Relaxed crystal structures

Ti3MoC4 (I4/mmm), relaxed in r2SCAN:
{"group": "I4/mmm", "cell": {"a": 4.319, "c": 8.671}, "sites": [["Mo", "2a", 0, 0, 0], ["Ti", "2b", 0, 0, 0.5], ["Ti", "4d", 0, 0.5, 0.25], ["C", "4c", 0, 0.5, 0], ["C", "4e", 0, 0, 0.2531]]}

Ti3MoC4 (P63/mmc), relaxed in r2SCAN:
{"group": "P6_3/mmc", "cell": {"a": 3.041, "c": 20.192}, "sites": [["Ti", "2a", 0, 0, 0], ["Ti", "4f", "1/3", "2/3", 0.6247], ["Mo", "2c", "1/3", "2/3", 0.25], ["C", "4f", "1/3", "2/3", 0.0624], ["C", "4e", 0, 0, 0.1868]]}

Ti3MoC4 (R-3m), relaxed in r2SCAN:
{"group": "R-3m", "cell": {"a": 3.038, "c": 60.683}, "sites": [["Ti", "3a", 0, 0, 0], ["Ti", "3b", 0, 0, 0.5], ["Ti", "6c", 0, 0, 0.0839], ["Ti", "6c", 0, 0, 0.7921], ["Mo", "6c", 0, 0, 0.3755], ["C", "6c", 0, 0, 0.6874], ["C", "6c", 0, 0, 0.7297], ["C", "6c", 0, 0, 0.4378], ["C", "6c", 0, 0, 0.1459]]}

Ti3CrC4 (P63/mmc), relaxed in r2SCAN:
{"group": "P6_3/mmc", "cell": {"a": 3.013, "c": 19.561}, "sites": [["Ti", "2a", 0, 0, 0], ["Ti", "4f", "1/3", "2/3", 0.6288], ["Cr", "2c", "1/3", "2/3", 0.25], ["C", "4f", "1/3", "2/3", 0.0647], ["C", "4e", 0, 0, 0.1942]]}
